Relaxed point defects in ScNbNi2Sn2 (I-42d)

Each is one defect in a periodic cell, named by the atoms that it adds and removes. Nearby atoms may have rearranged, and its site needn't be the most stable one. Unless it was free, the lattice is the bulk crystal's, which may come from another functional.

One Nb vacancy (Nb9Ni20Sc10Sn20, charge -1, atomic moments summing to 1.7 μB), relaxed in r2SCAN:
59
Lattice="9.0282 3.0094 -6.0308 -3.0094 9.0282 -6.0308 9.0282 3.0094 6.0308" pbc="T T T"
Sn 6.022 12.033 -9.088
Sc 5.982 9.036 -9.038
Nb 9.01 12.076 -9.043
Ni 7.519 10.634 -7.553
Ni 4.504 7.419 -7.539
Ni 10.542 13.451 -7.545
Sn -0.01 9.031 -6.062
Sn 6.02 9.041 -6.069
Sn 3.003 6.02 -5.994
Nb 6.013 6.017 -6.03
Sn 9.025 6.018 -6.002
Sc 3.003 9.037 -6.037
Sc 9.01 9.035 -6.005
Sn 9.023 12.035 -6.007
Nb 12.041 12.038 -6.037
Ni 4.602 4.514 -4.519
Ni 10.628 4.526 -4.534
Ni 1.397 7.528 -4.509
Ni 7.423 7.515 -4.52
Ni 4.589 10.501 -4.498
Ni 10.633 10.53 -4.525
Ni 13.44 13.539 -4.533
Sn 3.011 3.015 -3.045
Nb 6.022 2.996 -3.009
Sn -0.004 6.012 -2.984
Sc 3.006 6.02 -3.013
Sn 6.018 6.019 -2.995
Sc 9.04 6.011 -3.005
Sn 12.046 6.03 -2.991
Sn 3.001 9.017 -3.041
Nb 6.026 9.04 -3.022
Sn 9.027 9.022 -3.035
Nb 12.035 9.029 -3.019
Sn 15.044 9.034 -3.045
Sc 9.009 12.022 -3.025
Sn 12.021 12.038 -2.99
Ni 4.497 1.599 -1.511
Ni 1.492 4.434 -1.512
Ni 7.513 4.425 -1.543
Ni 4.519 7.609 -1.511
Ni 10.534 7.627 -1.504
Ni 16.543 7.621 -1.506
Ni 7.525 10.433 -1.502
Nb 3.009 3.014 -0.008
Sn 6.054 3.001 0.025
Sn 3.009 6.021 -0.034
Sc 6.033 6.003 0.002
Sn 9.023 5.986 -0.029
Sc 12.025 6.012 -0.007
Sn 15.044 6.021 -0.037
Sn 6.019 9.026 0.032
Nb 9.024 9.029 0.002
Ni 4.412 4.518 1.5
Ni 10.458 4.526 1.526
Ni 7.62 7.536 1.516
Sc 6.032 3.016 2.997
Sn 9.025 3.008 3.013
Nb 9.02 5.994 3.003
Sc 9.022 3.011 6.015

One Nb vacancy (Nb9Ni20Sc10Sn20, charge -3, atomic moments summing to 1.7 μB), relaxed in r2SCAN:
59
Lattice="9.0282 3.0094 -6.0308 -3.0094 9.0282 -6.0308 9.0282 3.0094 6.0308" pbc="T T T"
Sc 6.009 9.038 -9.04
Nb 9.002 12.038 -9.043
Ni 7.56 10.589 -7.596
Ni 4.509 7.422 -7.543
Ni 10.528 13.448 -7.53
Sn -0.002 9.026 -6.063
Sn 6.017 9.091 -6.065
Sc 9.024 3.011 -6.03
Sn 3.004 6.02 -6.005
Nb 6.014 6.036 -6.039
Sn 9.032 6.02 -6.001
Sc 3.018 9.047 -6.021
Sc 9.01 9.04 -6.036
Sn 8.966 12.039 -6.001
Nb 12.019 12.038 -6.027
Ni 4.594 4.525 -4.534
Ni 10.628 4.521 -4.533
Ni 1.407 7.515 -4.526
Ni 7.428 7.526 -4.542
Ni 4.568 10.477 -4.45
Ni 10.633 10.531 -4.522
Ni 13.441 13.541 -4.534
Sn 15.05 9.033 -3.056
Sn 3.029 3.016 -3.028
Nb 6.03 3.024 -3.012
Sn 9.024 3.011 -3.002
Sn 0.004 5.997 -3.001
Sc 3.004 6.019 -3.018
Sn 5.999 6.046 -3.016
Sc 9.015 6.006 -3.003
Sn 12.038 6.018 -2.984
Sn 2.985 9.018 -3.028
Nb 6.019 9.042 -3.02
Sn 9.024 9.022 -3.048
Nb 12.036 9.027 -3.017
Sc 9.016 12.032 -3.023
Sn 12.03 12.047 -2.983
Ni 7.448 4.484 -1.607
Ni 4.513 1.6 -1.493
Ni 1.511 4.425 -1.506
Ni 4.499 7.619 -1.506
Ni 10.529 7.62 -1.508
Ni 16.546 7.621 -1.503
Ni 7.527 10.434 -1.497
Nb 3.03 3.011 0.001
Sn 6.116 3.004 0.025
Sn 9.018 5.919 -0.029
Sn 3.008 6.021 -0.032
Sc 6.034 6.002 -0.024
Sc 12.011 6 0.01
Sn 15.039 6.025 -0.038
Sn 6.013 9.026 0.032
Nb 9.026 9.005 -0.005
Ni 4.413 4.515 1.503
Ni 7.617 7.523 1.492
Ni 10.487 4.556 1.581
Sc 6.026 3.008 2.997
Sn 9.025 3.009 3.011
Nb 9.034 5.997 3.004

One Nb vacancy (Nb9Ni20Sc10Sn20, charge -2, atomic moments summing to 2.5 μB), relaxed in r2SCAN:
59
Lattice="9.0282 3.0094 -6.0308 -3.0094 9.0282 -6.0308 9.0282 3.0094 6.0308" pbc="T T T"
Sc 6.007 9.04 -9.037
Nb 9.01 12.041 -9.041
Ni 7.549 10.6 -7.581
Ni 4.508 7.421 -7.538
Ni 10.536 13.446 -7.539
Sn -0.002 9.028 -6.065
Sn 6.02 9.071 -6.064
Sn 3.007 6.019 -6
Nb 6.014 6.024 -6.031
Sn 9.028 6.019 -6
Sc 3.014 9.042 -6.033
Sc 9.009 9.036 -6.032
Sn 8.983 12.041 -6.002
Nb 12.028 12.036 -6.034
Ni 4.602 4.516 -4.524
Ni 10.629 4.519 -4.533
Ni 1.41 7.52 -4.524
Ni 7.423 7.517 -4.526
Ni 4.579 10.505 -4.484
Ni 10.631 10.53 -4.528
Ni 13.441 13.536 -4.532
Sn 3.017 3.017 -3.042
Nb 6.032 3.006 -3.008
Sn 9.027 3.01 -3.022
Sn 0.005 6.007 -2.994
Sc 3.005 6.019 -3.017
Sn 6.009 6.028 -2.993
Sc 9.033 6.007 -3.006
Sn 12.042 6.019 -2.989
Sn 2.995 9.021 -3.04
Nb 6.019 9.043 -3.026
Sn 9.025 9.022 -3.046
Nb 12.033 9.029 -3.017
Sn 15.045 9.036 -3.046
Sc 9.011 12.03 -3.029
Sn 12.028 12.038 -2.989
Ni 4.505 1.602 -1.508
Ni 1.504 4.422 -1.511
Ni 7.494 4.445 -1.547
Ni 4.509 7.615 -1.51
Ni 10.533 7.625 -1.508
Ni 16.544 7.622 -1.502
Ni 7.526 10.435 -1.503
Nb 3.014 3.011 -0.004
Sn 6.06 3.005 0.031
Sn 3.005 6.02 -0.035
Sc 6.026 6.008 -0.001
Sn 9.021 5.976 -0.034
Sc 12.022 6.006 -0.004
Sn 15.044 6.021 -0.034
Sn 6.016 9.028 0.03
Nb 9.027 9.02 -0.001
Ni 4.408 4.517 1.504
Ni 10.461 4.541 1.543
Ni 7.617 7.529 1.504
Sc 6.026 3.018 3.003
Sn 9.025 3.01 3.017
Nb 9.021 6.003 3.005
Sc 9.024 3.009 6.028

One Nb vacancy (Nb9Ni20Sc10Sn20, charge -4, atomic moments summing to 0.8 μB), relaxed in r2SCAN:
59
Lattice="9.0282 3.0094 -6.0308 -3.0094 9.0282 -6.0308 9.0282 3.0094 6.0308" pbc="T T T"
Sc 6.009 9.033 -9.043
Nb 9.002 12.037 -9.039
Ni 7.564 10.58 -7.61
Ni 4.509 7.422 -7.544
Ni 10.519 13.448 -7.517
Sn -0.006 9.022 -6.062
Sn 6.015 9.119 -6.067
Sn 3.004 6.02 -6.004
Nb 6.019 6.047 -6.045
Sn 9.033 6.024 -6.003
Sc 3.011 9.037 -6.012
Sc 9.004 9.048 -6.038
Sn 8.933 12.044 -5.996
Nb 12.01 12.037 -6.026
Ni 4.608 4.54 -4.536
Ni 10.624 4.522 -4.536
Ni 1.395 7.501 -4.527
Ni 7.424 7.537 -4.547
Ni 10.629 10.534 -4.522
Ni 13.443 13.54 -4.538
Ni 4.519 10.429 -4.425
Sn 15.056 9.027 -3.057
Sn 3.05 3.037 -3.018
Nb 6.029 3.025 -3.01
Sn 9.024 3.009 -3.003
Sn 0.002 5.988 -3.001
Sc 3.005 6.019 -3.015
Sc 9.013 6.011 -3.004
Sn 12.04 6.016 -2.979
Sn 6.004 6.056 -3.015
Sn 2.964 8.999 -3.016
Nb 5.994 9.047 -3.022
Sn 9.018 9.029 -3.049
Nb 12.036 9.026 -3.02
Sn 12.028 12.048 -2.98
Sc 9.009 12.052 -3.023
Ni 7.446 4.491 -1.617
Ni 4.521 1.599 -1.482
Ni 1.516 4.434 -1.495
Ni 4.495 7.611 -1.495
Ni 10.53 7.622 -1.509
Ni 16.549 7.617 -1.509
Ni 7.523 10.436 -1.503
Nb 3.039 3.011 0.002
Sn 6.149 2.997 0.027
Sn 9.021 5.895 -0.029
Sn 3.009 6.02 -0.024
Sc 6.042 5.994 -0.027
Sc 12.016 6.01 0.023
Sn 15.041 6.029 -0.038
Sn 6.012 9.022 0.03
Nb 9.022 8.997 -0.01
Ni 4.419 4.51 1.503
Ni 7.621 7.515 1.489
Ni 10.533 4.604 1.609
Sn 9.026 3.008 2.941
Sc 6.034 2.988 2.997
Nb 9.06 5.991 3.001
Sc 9.023 3.011 6.013

One Sn vacancy (Nb10Ni20Sc10Sn19, charge -2, atomic moments summing to 1.5 μB), relaxed in r2SCAN:
59
Lattice="9.0282 3.0094 -6.0308 -3.0094 9.0282 -6.0308 9.0282 3.0094 6.0308" pbc="T T T"
Sc 6.011 9.221 -9.053
Nb 8.931 12.055 -9.07
Ni 4.517 7.44 -7.537
Ni 7.511 10.65 -7.513
Ni 10.518 13.459 -7.545
Sn 0.011 9.025 -6.09
Sn 6.01 9.028 -6.061
Nb 12.014 12.026 -6.053
Sn 3.009 6.019 -6.012
Nb 6.029 6.018 -6.03
Sn 9.053 6.026 -6.007
Sc 3.008 9.027 -6.028
Sc 9.013 9.044 -6.043
Sn 9.018 12.06 -6.004
Sc 9.045 3.02 -5.858
Ni 10.73 4.574 -4.597
Ni 13.371 13.492 -4.582
Ni 4.621 4.52 -4.535
Ni 1.398 7.521 -4.539
Ni 7.436 7.504 -4.53
Ni 4.609 10.524 -4.501
Ni 10.617 10.518 -4.529
Sn 3.045 3.012 -3.054
Sn 2.967 9.032 -3.051
Nb 6.085 2.999 -3.023
Sc 9.05 5.77 -3.031
Sn -0.008 6.032 -2.994
Sc 3.01 6.023 -3.032
Sn 6.034 6.008 -2.987
Sn 12.052 6.035 -2.99
Nb 6.015 9.023 -3.022
Sn 9.021 8.961 -3.048
Nb 12.036 9.025 -3.018
Sn 15.061 9.087 -3.043
Sc 9.023 12.019 -3.025
Sn 12.031 12.022 -2.981
Ni 4.535 1.592 -1.522
Ni 1.508 4.433 -1.528
Ni 7.525 4.384 -1.484
Ni 4.511 7.614 -1.524
Ni 10.531 7.603 -1.509
Ni 16.562 7.626 -1.498
Ni 7.521 10.431 -1.505
Sn 15.048 6.033 -0.052
Nb 3.053 3.041 -0.038
Sn 6.03 2.987 0.036
Nb 9.025 3.012 0.004
Sn 3.011 6.023 -0.041
Sc 6.033 6.003 -0.009
Sn 9.036 6.017 -0.036
Sc 12.036 6.02 -0.003
Sn 6.011 9.024 0.02
Nb 9.025 9.028 -0.002
Ni 4.438 4.537 1.502
Ni 10.44 4.523 1.526
Ni 7.615 7.537 1.499
Sc 6.024 3.03 3.011
Nb 9.033 6.025 3.011
Sn 9.03 3.011 3.091

One Sn vacancy (Nb10Ni20Sc10Sn19, charge -4), relaxed in r2SCAN:
59
Lattice="9.0282 3.0094 -6.0308 -3.0094 9.0282 -6.0308 9.0282 3.0094 6.0308" pbc="T T T"
Sc 6 9.314 -9.052
Nb 8.904 12.05 -9.065
Ni 10.509 13.465 -7.551
Ni 4.52 7.443 -7.535
Ni 7.541 10.631 -7.518
Sn 0.004 9.028 -6.086
Sn 6.022 9.028 -6.055
Nb 11.976 12.003 -6.076
Sn 3.011 6.02 -6.014
Nb 6.034 6.017 -6.028
Sn 9.066 6.013 -6.003
Sc 3.012 9.035 -6.038
Sc 9.023 9.025 -6.035
Sn 9.016 12.049 -5.991
Sc 9.029 3.009 -5.723
Ni 10.746 4.585 -4.597
Ni 13.334 13.47 -4.596
Ni 4.624 4.524 -4.548
Ni 1.4 7.515 -4.547
Ni 7.442 7.499 -4.526
Ni 4.605 10.52 -4.509
Ni 10.608 10.497 -4.52
Sn 3.07 3.006 -3.064
Sn 2.954 9.035 -3.064
Nb 6.148 2.996 -3.034
Sc 9.049 5.729 -3.021
Sn -0.006 6.028 -2.989
Sc 3.01 6.02 -3.04
Sn 6.03 6.01 -2.986
Sn 12.051 6.039 -2.994
Nb 6.009 9.023 -3.019
Sn 9.014 8.952 -3.038
Nb 12.038 9.028 -3.013
Sn 15.067 9.105 -3.036
Sc 9.025 12.018 -3.02
Sn 12.028 12.019 -2.993
Ni 4.543 1.584 -1.52
Ni 1.52 4.424 -1.536
Ni 7.508 4.417 -1.486
Ni 4.502 7.615 -1.535
Ni 10.53 7.603 -1.503
Ni 16.565 7.626 -1.495
Ni 7.515 10.429 -1.497
Nb 9.029 3.012 -0.1
Sn 15.047 6.02 -0.056
Nb 3.075 3.046 -0.046
Sn 6.038 3 0.041
Sn 3.01 6.019 -0.045
Sc 6.023 6.022 -0.002
Sn 9.028 6.019 -0.026
Sc 12.036 6.012 -0.008
Sn 5.988 9.035 0.028
Nb 9.017 9.029 0.003
Ni 10.445 4.528 1.521
Ni 4.443 4.551 1.51
Ni 7.609 7.545 1.503
Sc 6.025 3.032 3.012
Nb 9.04 6.024 3.011
Sn 9.031 3.011 3.088

One Sn vacancy (Nb10Ni20Sc10Sn19, charge -1, atomic moments summing to 0.7 μB), relaxed in r2SCAN:
59
Lattice="9.0282 3.0094 -6.0308 -3.0094 9.0282 -6.0308 9.0282 3.0094 6.0308" pbc="T T T"
Sc 5.998 9.205 -9.065
Nb 8.991 12.069 -9.084
Ni 4.517 7.44 -7.541
Ni 7.483 10.693 -7.526
Ni 10.526 13.457 -7.546
Sn 0.01 9.024 -6.093
Sn 5.999 9.033 -6.07
Sc 8.997 9.062 -6.06
Nb 12.021 12.024 -6.051
Sn 3.01 6.018 -6.015
Nb 6.027 6.017 -6.034
Sn 9.055 6.032 -6.002
Sc 3.003 9.021 -6.026
Sn 9.012 12.076 -6.015
Sc 9.049 3.019 -5.849
Ni 10.742 4.563 -4.584
Ni 13.365 13.496 -4.571
Ni 4.617 4.516 -4.531
Ni 1.405 7.523 -4.54
Ni 7.432 7.507 -4.538
Ni 4.615 10.529 -4.491
Ni 10.608 10.524 -4.541
Sn 9.023 8.957 -3.057
Sn 3.025 3.014 -3.05
Nb 6.045 2.989 -3.026
Sc 9.064 5.751 -3.034
Sn -0.018 6.042 -3.004
Sc 3.01 6.023 -3.031
Sn 6.043 6.002 -2.993
Sn 12.057 6.042 -2.989
Sn 2.99 9.031 -3.047
Nb 6.023 9.022 -3.02
Nb 12.035 9.027 -3.025
Sn 15.059 9.084 -3.048
Sc 9.018 12.014 -3.026
Sn 12.024 12.015 -2.98
Ni 4.527 1.594 -1.527
Ni 1.495 4.443 -1.528
Ni 7.538 4.354 -1.479
Ni 4.522 7.607 -1.522
Ni 10.531 7.601 -1.514
Ni 16.563 7.629 -1.492
Ni 7.523 10.427 -1.503
Nb 3.046 3.043 -0.037
Sn 6.026 2.973 0.034
Sn 3.009 6.025 -0.041
Sc 6.04 5.991 -0.018
Sn 9.045 6.018 -0.041
Sc 12.043 6.028 -0.001
Sn 15.053 6.034 -0.05
Sn 6.013 9.02 0.019
Nb 9.028 9.029 -0.01
Nb 9.02 3.016 0.076
Ni 4.44 4.534 1.495
Ni 10.434 4.52 1.535
Ni 7.618 7.534 1.495
Sc 6.027 3.034 3.013
Nb 9.027 6.027 3.014
Sn 9.031 3.011 3.119

One Sn vacancy (Nb10Ni20Sc10Sn19, charge -3, atomic moments summing to 0.8 μB), relaxed in r2SCAN:
59
Lattice="9.0282 3.0094 -6.0308 -3.0094 9.0282 -6.0308 9.0282 3.0094 6.0308" pbc="T T T"
Sc 5.987 9.332 -9.062
Nb 8.939 12.062 -9.074
Ni 10.511 13.461 -7.555
Ni 4.518 7.444 -7.536
Ni 7.519 10.661 -7.511
Sn 0.003 9.029 -6.089
Sn 6.011 9.026 -6.063
Nb 11.982 11.999 -6.078
Sn 3.011 6.02 -6.015
Nb 6.03 6.014 -6.033
Sn 9.064 6.02 -6.002
Sc 3.006 9.028 -6.037
Sc 9.013 9.039 -6.044
Sn 9.015 12.062 -5.999
Sc 9.028 3.01 -5.749
Ni 10.75 4.58 -4.594
Ni 13.33 13.475 -4.595
Ni 4.621 4.519 -4.544
Ni 1.401 7.519 -4.544
Ni 7.437 7.501 -4.534
Ni 4.609 10.523 -4.498
Ni 10.603 10.502 -4.531
Sn 3.054 3.009 -3.059
Sn 2.97 9.032 -3.058
Nb 6.113 2.985 -3.043
Sc 9.063 5.713 -3.029
Sn -0.016 6.035 -2.994
Sc 3.01 6.02 -3.039
Sn 6.04 6.001 -2.992
Sn 12.054 6.045 -2.996
Sn 9.015 8.948 -3.043
Nb 6.016 9.021 -3.017
Nb 12.038 9.03 -3.021
Sn 15.065 9.11 -3.041
Sc 9.025 12.012 -3.019
Sn 12.027 12.012 -2.996
Ni 4.541 1.587 -1.525
Ni 1.509 4.432 -1.534
Ni 7.531 4.387 -1.479
Ni 4.513 7.606 -1.535
Ni 10.532 7.603 -1.506
Ni 16.564 7.629 -1.494
Ni 7.516 10.427 -1.496
Sn 15.047 6.02 -0.058
Nb 3.069 3.048 -0.048
Sn 6.038 2.987 0.034
Nb 9.03 3.011 0.005
Sn 3.011 6.02 -0.046
Sc 6.035 6.008 -0.011
Sn 9.04 6.023 -0.031
Sc 12.041 6.019 -0.007
Sn 5.989 9.029 0.027
Nb 9.021 9.031 -0.002
Ni 4.447 4.546 1.501
Ni 10.441 4.524 1.533
Ni 7.613 7.544 1.497
Sc 6.025 3.038 3.014
Nb 9.032 6.026 3.013
Sn 9.031 3.01 3.114

One interstitial Sn atom (Nb10Ni20Sc10Sn21, charge +4), loosely relaxed in r2SCAN:
61
Lattice="9.0282 3.0094 -6.0308 -3.0094 9.0282 -6.0308 9.0282 3.0094 6.0308" pbc="T T T"
Sc 6.035 12.028 -12.011
Sc 6.047 9.024 -9.102
Sn 6.033 12.024 -9.072
Nb 9.041 12.041 -9.073
Ni 4.497 7.387 -7.588
Ni 10.6 13.481 -7.581
Ni 7.534 10.627 -7.482
Sn 5.924 8.925 -6.187
Sc 9.157 8.906 -6.136
Sn 0.003 9.034 -6.055
Sn 9.148 12.138 -6.102
Sn 3.026 6.039 -5.994
Nb 6.021 5.994 -6.031
Sn 9.048 5.994 -5.996
Sc 2.982 9.039 -6.03
Nb 12.085 12.037 -6.021
Ni 4.628 4.514 -4.529
Ni 10.643 4.503 -4.516
Ni 1.411 7.533 -4.526
Ni 7.433 7.579 -4.53
Ni 4.671 10.533 -4.522
Sn 7.522 10.531 -4.525
Ni 10.604 10.531 -4.525
Ni 13.476 13.533 -4.528
Sn 3.035 3.026 -3.055
Sn 15.077 9.03 -3.058
Nb 6.032 3.008 -3.033
Sn 0.019 6.03 -2.994
Sc 3.016 6.008 -3.019
Sn 6.024 6.007 -2.995
Sc 9.042 5.979 -3.026
Sn 12.05 6.015 -2.982
Sn 3.003 9.015 -3.045
Nb 12.084 9.018 -3.025
Sn 12.078 12.032 -2.991
Nb 5.927 8.935 -2.928
Sn 9.148 8.924 -2.947
Sc 9.163 12.156 -2.917
Ni 7.54 10.439 -1.566
Ni 4.551 1.628 -1.495
Ni 1.536 4.388 -1.526
Ni 7.51 4.442 -1.544
Ni 4.502 7.599 -1.475
Ni 10.595 7.58 -1.461
Ni 16.531 7.66 -1.467
Nb 8.934 3.104 -0.091
Nb 3.03 3.004 0.008
Sn 6.017 3.029 0.029
Sn 3.041 6.008 -0.021
Sc 6.038 6.023 0.006
Sn 9.053 6.035 -0.035
Sn 15.069 6.015 -0.031
Sc 12.061 6.061 0.006
Sn 6.052 9.028 0.021
Nb 9.054 9.035 0.025
Ni 4.436 4.509 1.51
Ni 10.447 4.461 1.509
Ni 7.654 7.535 1.5
Sc 5.998 3.019 3.011
Nb 9.043 6.046 3.01
Sn 8.944 3.121 3.168

Sc in place of one Ni atom (Nb10Ni19Sc11Sn20, charge -1), loosely relaxed in r2SCAN:
60
Lattice="9.0282 3.0094 -6.0308 -3.0094 9.0282 -6.0308 9.0282 3.0094 6.0308" pbc="T T T"
Sc 6.018 9.003 -9.036
Sn 5.96 11.951 -9.018
Nb 9.137 11.932 -8.903
Ni 4.518 7.42 -7.543
Ni 7.531 10.585 -7.485
Ni 10.589 13.439 -7.49
Sn 8.959 6.104 -6.067
Sn 0.075 8.973 -6.11
Sn 6.008 9.026 -6.052
Sc 9.027 9.05 -6.051
Sn 3.022 6.011 -6.006
Nb 6.002 6.029 -6.047
Sc 3.022 9.021 -6.046
Nb 6.02 12.022 -6.022
Sn 9.036 12.044 -5.967
Nb 12.05 12.023 -6.034
Ni 4.605 4.516 -4.534
Sc 10.578 4.524 -4.518
Ni 1.457 7.476 -4.539
Ni 7.39 7.56 -4.509
Ni 4.618 10.536 -4.518
Ni 10.626 10.529 -4.525
Ni 13.422 13.497 -4.538
Sn 3.013 3.012 -3.092
Sn 3.036 9.03 -3.058
Sn 15.061 9.033 -3.057
Sn 9.034 9.059 -3.064
Nb 6.013 2.998 -3.016
Sn -0.004 6.009 -3.011
Sc 3.004 6.024 -3.018
Sn 5.984 6.017 -2.997
Sc 8.919 6.115 -2.951
Nb 6.02 9.031 -3.006
Nb 12.058 9.041 -3.015
Sc 9.04 12.045 -3.021
Sn 12.048 12.017 -2.997
Sn 12.123 6.079 -2.942
Ni 4.571 1.606 -1.563
Ni 1.515 4.456 -1.572
Ni 7.51 4.432 -1.499
Ni 4.52 7.618 -1.511
Ni 10.522 7.635 -1.507
Ni 16.537 7.605 -1.526
Ni 7.513 10.42 -1.521
Nb 3.122 3.113 -0.154
Sc 5.92 11.946 -0.072
Sn 6.045 3.005 0.042
Sn 3.011 6.038 -0.032
Sc 6.017 6.005 -0.017
Sn 9.03 6.011 -0.018
Sc 12.039 6.017 -0.004
Sn 15.031 6.024 -0.013
Sn 6.027 8.994 0.037
Nb 9.045 9.009 -0.021
Ni 10.442 4.513 1.502
Ni 4.469 4.562 1.503
Ni 7.62 7.517 1.497
Sc 6.043 3.014 3.035
Sn 9.039 3.015 3.026
Nb 9.027 6.03 2.997

Sc in place of one Ni atom (Nb10Ni19Sc11Sn20, charge -2, atomic moments summing to 0.9 μB), relaxed in r2SCAN:
60
Lattice="9.0282 3.0094 -6.0308 -3.0094 9.0282 -6.0308 9.0282 3.0094 6.0308" pbc="T T T"
Sc 6.018 9 -9.035
Sn 5.945 11.936 -8.992
Nb 9.114 11.981 -8.955
Ni 4.52 7.424 -7.542
Ni 7.534 10.588 -7.487
Ni 10.589 13.437 -7.494
Nb 6.004 6.026 -6.051
Sn 8.957 6.099 -6.074
Sn 0.063 8.982 -6.12
Sn 6.01 9.026 -6.056
Sn 3.024 6.019 -5.997
Sc 3.016 9.019 -6.043
Sc 9.027 9.044 -6.05
Nb 6.02 12.021 -6.02
Sn 9.036 12.046 -5.974
Nb 12.06 12.027 -6.03
Ni 4.604 4.514 -4.53
Sc 10.536 4.496 -4.534
Ni 1.46 7.486 -4.527
Ni 7.394 7.554 -4.519
Ni 4.614 10.532 -4.521
Ni 10.627 10.536 -4.527
Ni 13.427 13.498 -4.534
Sn 3.013 3.014 -3.072
Sn 3.044 9.034 -3.054
Sn 15.06 9.037 -3.057
Sn 9.042 9.056 -3.069
Nb 6.008 2.996 -3.012
Sn -0.007 6.01 -3.009
Sc 3.006 6.023 -3.015
Sn 5.998 6.013 -2.999
Sn 12.098 6.056 -2.951
Nb 6.028 9.02 -3.016
Nb 12.057 9.028 -3.015
Sc 9.041 12.045 -3.019
Sn 12.048 12.016 -2.994
Sc 8.962 6.122 -2.926
Ni 4.567 1.6 -1.556
Ni 1.508 4.462 -1.566
Ni 7.512 4.436 -1.491
Ni 4.526 7.616 -1.515
Ni 10.528 7.646 -1.495
Ni 16.534 7.598 -1.535
Ni 7.515 10.408 -1.535
Nb 3.109 3.113 -0.104
Sc 5.947 11.943 -0.107
Sn 6.041 3.003 0.04
Sn 3.012 6.041 -0.037
Sc 6.017 6.004 -0.016
Sn 9.033 6.017 -0.006
Sc 12.044 6.021 -0.007
Sn 15.037 6.024 -0.013
Sn 6.033 8.992 0.034
Nb 9.048 9.023 -0.016
Ni 10.448 4.514 1.504
Ni 4.47 4.566 1.507
Ni 7.619 7.517 1.499
Sc 6.026 3.017 3.029
Sn 9.036 3.012 3.013
Nb 9.029 6.031 3.006

Nb in place of one Ni atom (Nb11Ni19Sc10Sn20, charge +1), loosely relaxed in r2SCAN:
60
Lattice="9.0282 3.0094 -6.0308 -3.0094 9.0282 -6.0308 9.0282 3.0094 6.0308" pbc="T T T"
Sc 6.014 8.968 -9.039
Nb 9.054 12.003 -9.022
Sn 5.937 11.882 -8.937
Ni 4.508 7.413 -7.538
Ni 7.531 10.575 -7.477
Ni 10.547 13.45 -7.525
Sn 8.959 6.146 -6.166
Sn -0.012 9.05 -6.05
Sn 6.016 9.009 -6.057
Sn 3.005 6.028 -5.99
Nb 5.979 6.013 -6.039
Sc 3.007 9.025 -6.031
Sc 9.04 9.078 -6.039
Nb 6.025 12.01 -5.997
Nb 12.039 12.043 -6.037
Sn 9.028 12.06 -5.991
Ni 4.597 4.51 -4.524
Nb 10.287 4.534 -4.498
Ni 1.414 7.522 -4.527
Ni 7.415 7.522 -4.516
Ni 4.61 10.517 -4.528
Ni 10.637 10.549 -4.522
Ni 13.417 13.508 -4.53
Sn 2.991 3.017 -3.064
Sn 3.015 9.04 -3.052
Sn 15.047 9.022 -3.056
Sn 9.04 9.09 -3.061
Nb 5.974 2.992 -3.005
Sn -0.014 6.022 -2.995
Sc 2.998 6.035 -3.023
Sn 5.993 6.002 -2.991
Sn 12.043 6.028 -2.985
Nb 6.021 9.006 -3.024
Nb 12.039 9.026 -3.012
Sn 6.023 12.035 -3.024
Sn 12.04 12.025 -2.979
Sc 9.03 12.055 -3.013
Sc 8.946 6.22 -2.833
Ni 1.515 4.478 -1.57
Ni 4.517 1.61 -1.521
Ni 7.504 4.427 -1.485
Ni 4.51 7.616 -1.522
Ni 16.526 7.598 -1.532
Ni 10.523 7.665 -1.481
Ni 7.511 10.408 -1.528
Sc 5.954 11.867 -0.143
Sn 6.023 2.993 0.046
Nb 3.035 3.054 -0.041
Sn 3.008 6.04 -0.04
Sc 6.014 5.991 -0.012
Sn 9.029 6.013 0.015
Sc 12.035 6.033 -0.006
Sn 15.031 6.023 -0.015
Sn 6.015 8.966 0.03
Nb 9.021 9.042 0
Ni 4.433 4.529 1.505
Ni 10.445 4.514 1.508
Ni 7.614 7.52 1.502
Sc 6.026 3.011 3.027
Nb 9.022 6.033 2.975

Nb in place of one Ni atom (Nb11Ni19Sc10Sn20, charge +3, atomic moments summing to 1.7 μB), loosely relaxed in r2SCAN:
60
Lattice="9.0282 3.0094 -6.0308 -3.0094 9.0282 -6.0308 9.0282 3.0094 6.0308" pbc="T T T"
Sc 6.013 8.965 -9.046
Sn 5.92 11.905 -8.976
Nb 9.093 11.988 -8.993
Ni 4.506 7.419 -7.543
Ni 7.534 10.601 -7.505
Ni 10.556 13.442 -7.522
Sn 8.94 6.119 -6.115
Sn 0.01 9.015 -6.078
Sn 6.016 9.018 -6.064
Sn 3.002 6.026 -5.997
Nb 5.966 6.02 -6.038
Sc 3.017 9.028 -6.036
Sc 9.033 9.085 -6.042
Nb 6.03 12.02 -6.002
Nb 12.042 12.043 -6.035
Sn 9.031 12.067 -5.983
Ni 4.581 4.516 -4.524
Nb 10.415 4.533 -4.488
Ni 1.414 7.51 -4.521
Ni 7.406 7.531 -4.515
Ni 4.619 10.522 -4.528
Ni 10.638 10.552 -4.524
Ni 13.419 13.519 -4.535
Sn 2.981 3.014 -3.066
Sn 3.034 9.036 -3.056
Sn 15.044 9.019 -3.056
Sn 9.042 9.096 -3.065
Nb 5.96 3 -3.011
Sn -0.02 6.008 -3
Sc 2.983 6.027 -3.013
Sn 5.963 6.011 -2.995
Sn 12.077 6.052 -2.954
Nb 6.028 9.018 -3.012
Nb 12.04 9.049 -3.014
Sn 6.029 12.034 -3.024
Sn 12.039 12.036 -2.98
Sc 9.032 12.059 -3.025
Sc 8.878 6.221 -2.843
Ni 4.517 1.617 -1.522
Ni 7.506 4.42 -1.501
Ni 1.504 4.451 -1.541
Ni 4.506 7.617 -1.514
Ni 10.519 7.648 -1.496
Ni 16.526 7.603 -1.522
Ni 7.512 10.411 -1.518
Nb 3.054 3.065 -0.059
Sc 5.899 11.868 -0.144
Sn 6.034 2.99 0.046
Sn 3.003 6.045 -0.031
Sc 6.013 5.99 -0.016
Sn 9.024 6.003 0.015
Sc 12.024 6.031 0.01
Sn 15.009 6.03 -0.013
Sn 6.016 8.963 0.034
Nb 9.026 9.008 -0.012
Ni 4.437 4.532 1.498
Ni 10.438 4.512 1.508
Ni 7.615 7.512 1.501
Sc 6.044 3.007 3.029
Nb 9.018 6.019 2.986
